Relaxed surfaces of Al2Co4CAs (P4mm)

Miller indices refer to the conventional cell with roughly a = 3.8 Å, c = 6.6 Å. A slab's termination, or an adsorbate's site, needn't be the most stable one. Unless it was free, the lattice is the bulk crystal's, which may come from another functional.

A (001) slab (4 Al, 2 As, 2 C and 8 Co atoms, net moment 1.1 μB), relaxed in RPBE with the first 8 atoms held:
16
Lattice="3.814 0 0 0 3.814 0 0 0 25.6271" pbc="T T F"
As 1.907 1.907 5.802
Co 1.907 0 7.115
Co 0 1.907 7.115
Al 0 0 8.585
Al 1.907 1.907 8.796
Co 1.907 0 10.63
Co 0 1.907 10.63
C 0 0 10.695
As 1.907 1.907 12.432
Co 1.907 0 13.772
Co 0 1.907 13.772
Al 0 0 15.266
Al 1.907 1.907 15.499
Co 1.907 0 17.149
Co 0 1.907 17.149
C 0 0 17.469

A (001) slab with CO2H added as an adsorbate (16 Al, 8 As, 9 C, 32 Co, 1 H and 2 O atoms, net moment 5.4 μB), relaxed in RPBE with the first 32 atoms held:
68
Lattice="7.6279 0 0 0 7.6279 0 0 0 25.6271" pbc="T T F"
As 1.907 1.907 5.802
As 5.721 1.907 5.802
As 1.907 5.721 5.802
As 5.721 5.721 5.802
Co 1.907 0 7.115
Co 5.721 0 7.115
Co 0 1.907 7.115
Co 3.814 1.907 7.115
Co 1.907 3.814 7.115
Co 5.721 3.814 7.115
Co 0 5.721 7.115
Co 3.814 5.721 7.115
Al 0 0 8.585
Al 3.814 0 8.585
Al 0 3.814 8.585
Al 3.814 3.814 8.585
Al 1.907 1.907 8.796
Al 5.721 1.907 8.796
Al 1.907 5.721 8.796
Al 5.721 5.721 8.796
Co 1.907 0 10.63
Co 5.721 0 10.63
Co 0 1.907 10.63
Co 3.814 1.907 10.63
Co 1.907 3.814 10.63
Co 5.721 3.814 10.63
Co 0 5.721 10.63
Co 3.814 5.721 10.63
C 0 0 10.695
C 3.814 0 10.695
C 0 3.814 10.695
C 3.814 3.814 10.695
As 1.901 1.897 12.429
As 5.733 1.898 12.436
As 1.901 5.731 12.429
As 5.733 5.73 12.436
Co 1.916 3.814 13.749
Co 1.889 0 13.786
Co 5.744 0 13.815
Co 0.002 1.885 13.789
Co 3.819 1.91 13.757
Co 5.726 3.814 13.764
Co 0.002 5.743 13.789
Co 3.819 5.718 13.757
Al 3.816 0 15.242
Al 0.008 3.814 15.247
Al 3.822 3.814 15.25
Al 0 0 15.36
Al 1.916 1.917 15.468
Al 5.728 1.909 15.509
Al 1.916 5.711 15.468
Al 5.728 5.719 15.509
Co 1.95 0 17.068
Co 0.046 1.929 17.107
Co 3.799 1.915 17.12
Co 1.921 3.814 17.117
Co 5.731 3.814 17.128
Co 0.046 5.699 17.107
Co 3.799 5.713 17.12
Co 5.693 0 17.215
C 3.777 0 17.439
C 0.018 3.814 17.452
C 3.819 3.814 17.456
C 0.101 0 17.746
C 7.329 0 19.184
O 6.111 0 19.448
H 1.497 0 19.779
O 0.602 0 20.18

A (001) slab with CO2H added as an adsorbate (16 Al, 8 As, 9 C, 32 Co, 1 H and 2 O atoms, net moment 6.2 μB), relaxed in RPBE with the first 32 atoms held:
68
Lattice="7.6279 0 0 0 7.6279 0 0 0 25.6271" pbc="T T F"
As 1.907 1.907 5.802
As 5.721 1.907 5.802
As 1.907 5.721 5.802
As 5.721 5.721 5.802
Co 1.907 0 7.115
Co 5.721 0 7.115
Co 0 1.907 7.115
Co 3.814 1.907 7.115
Co 1.907 3.814 7.115
Co 5.721 3.814 7.115
Co 0 5.721 7.115
Co 3.814 5.721 7.115
Al 0 0 8.585
Al 3.814 0 8.585
Al 0 3.814 8.585
Al 3.814 3.814 8.585
Al 1.907 1.907 8.796
Al 5.721 1.907 8.796
Al 1.907 5.721 8.796
Al 5.721 5.721 8.796
Co 1.907 0 10.63
Co 5.721 0 10.63
Co 0 1.907 10.63
Co 3.814 1.907 10.63
Co 1.907 3.814 10.63
Co 5.721 3.814 10.63
Co 0 5.721 10.63
Co 3.814 5.721 10.63
C 0 0 10.695
C 3.814 0 10.695
C 0 3.814 10.695
C 3.814 3.814 10.695
As 1.907 1.906 12.43
As 5.719 1.905 12.42
As 1.908 5.722 12.438
As 5.72 5.721 12.43
Co 0 1.906 13.752
Co 3.812 1.907 13.759
Co 1.907 3.816 13.793
Co 5.72 3.814 13.752
Co 0.002 5.721 13.793
Co 3.812 5.719 13.773
Co 1.905 7.626 13.773
Co 5.721 7.626 13.759
Al 0.003 0.007 15.247
Al 3.821 3.817 15.247
Al 7.62 3.806 15.239
Al 3.809 7.623 15.254
Al 5.709 1.895 15.442
Al 1.914 1.918 15.488
Al 1.894 5.708 15.544
Al 5.732 5.728 15.488
Co 1.902 0.037 17.126
Co 5.717 0.021 17.118
Co 3.835 1.903 17.118
Co 7.596 1.896 17.091
Co 5.71 3.782 17.091
Co 3.851 5.716 17.126
C 3.817 0.003 17.447
C 7.614 0.034 17.425
Co 1.89 3.813 17.368
C 3.848 3.801 17.425
C 7.57 3.756 17.394
Co 7.627 5.704 17.368
O 1.846 4.039 19.41
O 0.225 5.66 19.41
C 1.045 4.859 19.954
H 1.07 4.884 21.063

A (001) slab with CO2H added as an adsorbate (16 Al, 8 As, 9 C, 32 Co, 1 H and 2 O atoms, net moment 5.3 μB), relaxed in RPBE with the first 32 atoms held:
68
Lattice="7.6279 0 0 0 7.6279 0 0 0 25.6271" pbc="T T F"
As 1.907 1.907 5.802
As 5.721 1.907 5.802
As 1.907 5.721 5.802
As 5.721 5.721 5.802
Co 1.907 0 7.115
Co 5.721 0 7.115
Co 0 1.907 7.115
Co 3.814 1.907 7.115
Co 1.907 3.814 7.115
Co 5.721 3.814 7.115
Co 0 5.721 7.115
Co 3.814 5.721 7.115
Al 0 0 8.585
Al 3.814 0 8.585
Al 0 3.814 8.585
Al 3.814 3.814 8.585
Al 1.907 1.907 8.796
Al 5.721 1.907 8.796
Al 1.907 5.721 8.796
Al 5.721 5.721 8.796
Co 1.907 0 10.63
Co 5.721 0 10.63
Co 0 1.907 10.63
Co 3.814 1.907 10.63
Co 1.907 3.814 10.63
Co 5.721 3.814 10.63
Co 0 5.721 10.63
Co 3.814 5.721 10.63
C 0 0 10.695
C 3.814 0 10.695
C 0 3.814 10.695
C 3.814 3.814 10.695
As 1.911 1.912 12.439
As 5.724 1.912 12.439
As 1.909 5.731 12.432
As 5.726 5.731 12.432
Co 1.9 0.01 13.781
Co 5.736 0.01 13.781
Co 0.004 1.899 13.797
Co 3.818 1.912 13.78
Co 1.915 3.82 13.771
Co 5.72 3.82 13.771
Co 0.004 5.746 13.767
Co 3.818 5.726 13.764
Al 0.004 3.827 15.236
Al 0.004 0.007 15.319
Al 3.818 0.008 15.262
Al 3.818 3.816 15.262
Al 1.895 1.905 15.529
Al 5.741 1.905 15.53
Al 1.915 5.736 15.479
Al 5.721 5.736 15.479
Co 3.818 1.912 17.141
Co 1.906 3.842 17.115
Co 5.731 3.841 17.116
Co 0.004 5.73 17.08
Co 3.819 5.719 17.123
Co 1.92 7.605 17.135
Co 5.72 7.605 17.138
Co 0.006 1.889 17.333
C 0.005 3.87 17.403
C 3.818 3.823 17.46
C 3.819 7.621 17.462
C 0.006 7.552 17.834
O 0.013 7.397 19.335
O 0.018 2.026 19.5
C 0.021 0.904 20.013
H 0.032 0.744 21.103

A (001) slab with CO2H added as an adsorbate (16 Al, 8 As, 9 C, 32 Co, 1 H and 2 O atoms), relaxed in RPBE with the first 32 atoms held:
68
Lattice="7.6279 0 0 0 7.6279 0 0 0 25.6271" pbc="T T F"
C 0 0 5.646
C 3.814 0 5.646
C 0 3.814 5.646
C 3.814 3.814 5.646
Co 1.907 0 5.968
Co 5.721 0 5.968
Co 0 1.907 5.968
Co 3.814 1.907 5.968
Co 1.907 3.814 5.968
Co 5.721 3.814 5.968
Co 0 5.721 5.968
Co 3.814 5.721 5.968
Al 1.907 1.907 7.618
Al 5.721 1.907 7.618
Al 1.907 5.721 7.618
Al 5.721 5.721 7.618
Al 0 0 7.849
Al 3.814 0 7.849
Al 0 3.814 7.849
Al 3.814 3.814 7.849
Co 1.907 0 9.341
Co 5.721 0 9.341
Co 0 1.907 9.341
Co 3.814 1.907 9.341
Co 1.907 3.814 9.341
Co 5.721 3.814 9.341
Co 0 5.721 9.341
Co 3.814 5.721 9.341
As 1.907 1.907 10.695
As 5.721 1.907 10.695
As 1.907 5.721 10.695
As 5.721 5.721 10.695
C 0.026 3.828 12.435
C 3.83 3.836 12.447
C 0.026 7.609 12.433
C 3.831 7.603 12.444
Co 1.939 0.148 12.518
Co 5.762 0.123 12.47
Co 3.797 1.904 12.516
Co 7.591 1.905 12.479
Co 1.939 3.661 12.522
Co 5.761 3.687 12.48
Co 0.298 5.719 12.522
Co 4.124 5.72 12.511
Al 5.804 1.902 14.334
Al 2.014 5.716 14.337
Al 1.989 1.904 14.386
Al 5.823 5.717 14.356
Al 0.097 0.003 14.549
Al 0.098 3.802 14.55
Al 3.913 0.003 14.552
Al 3.913 3.801 14.556
Co 5.816 0 16.023
Co 0.088 1.904 16.035
Co 3.914 1.901 16.04
Co 2.001 3.815 16.031
Co 5.818 3.801 16.026
Co 0.094 5.716 16.006
Co 3.897 5.716 16.012
Co 2.002 7.619 16.025
As 1.997 1.899 17.347
As 1.994 5.721 17.34
As 5.817 5.716 17.334
As 5.812 1.902 17.354
O 5.575 2.124 19.305
O 7.171 0.565 19.845
C 6.324 1.391 20.138
H 6.061 1.644 21.19
